Relaxed point defects in N3LaCa (P4/nmm)

Each is one defect in a periodic cell, named by the atoms that it adds and removes. Nearby atoms may have rearranged, and its site needn't be the most stable one. Unless it was free, the lattice is the bulk crystal's, which may come from another functional.

One interstitial He atom (Ca16HeLa16N48), relaxed in r2SCAN with the lattice free:
81
Lattice="-0.0837 7.4009 0.1417 7.3877 -0.0803 -0.1575 -10.7042 10.7433 -22.6296" pbc="T T T"
La -6.048 11.561 -21.393
N -7.992 13.516 -21.373
N -4.301 13.478 -21.416
N -4.339 17.175 -21.385
La -9.735 11.603 -21.311
La -6.093 15.276 -21.323
N -8.031 17.214 -21.304
La -9.776 15.314 -21.241
N -2.334 11.514 -18.899
N -6.029 11.551 -18.83
N -2.374 15.217 -18.833
N -6.072 15.258 -18.758
Ca -7.861 9.733 -18.566
Ca -4.167 9.693 -18.637
Ca -4.208 13.393 -18.594
Ca -7.903 13.435 -18.495
N -2.541 11.691 -17.672
N -6.236 11.727 -17.604
N -2.579 15.393 -17.606
N -6.277 15.435 -17.532
N -4.365 9.85 -16.36
N -0.667 9.81 -16.449
N -0.707 13.514 -16.374
N -4.408 13.552 -16.31
Ca -2.692 8.149 -15.469
Ca -6.385 8.188 -15.4
Ca -2.74 11.853 -15.388
Ca -6.431 11.886 -15.332
N -0.876 9.99 -15.225
N -4.576 10.028 -15.135
N -4.614 13.729 -15.084
N -0.911 13.69 -15.147
La -4.493 6.301 -12.653
La -0.813 6.275 -12.72
N 1.097 8.017 -12.645
N -2.603 8.062 -12.591
La -4.552 10.01 -12.559
La -0.866 9.979 -12.642
N 1.045 11.73 -12.564
N -2.659 11.787 -12.549
N -0.77 6.273 -10.171
La 1.149 7.953 -10.157
N -0.919 9.982 -10.186
N -4.502 6.275 -10.131
La 1.065 11.719 -10.063
La -2.562 8.071 -10.043
N -4.521 9.995 -10.047
La -2.634 11.754 -9.975
He 0.872 9.728 -8.448
N 1.139 4.397 -7.551
N -2.555 4.359 -7.531
N 1.356 7.72 -7.465
N -2.546 8.072 -7.435
Ca 3.069 6.073 -7.311
Ca -0.659 6.232 -7.24
Ca 2.932 9.789 -7.204
Ca -0.907 10.008 -6.982
N 0.831 8.302 -6.478
N -2.65 4.441 -6.274
N 0.988 4.503 -6.317
N -2.725 8.235 -6.203
N 2.836 2.567 -5.083
N 2.858 6.283 -5.028
N -0.852 6.388 -4.955
N -0.839 2.665 -4.891
Ca 4.531 4.589 -4.124
Ca 4.479 8.309 -4.057
Ca 0.768 8.371 -4.072
Ca 0.814 4.663 -4.03
N 2.667 2.801 -3.859
N 2.622 6.515 -3.815
N -1.058 2.878 -3.672
N -1.051 6.538 -3.722
N 4.634 0.836 -1.308
La 6.384 2.747 -1.319
La 2.685 2.789 -1.282
La 6.344 6.453 -1.297
N 0.936 0.889 -1.203
N 0.905 4.588 -1.157
N 4.582 4.553 -1.239
La 2.644 6.496 -1.225
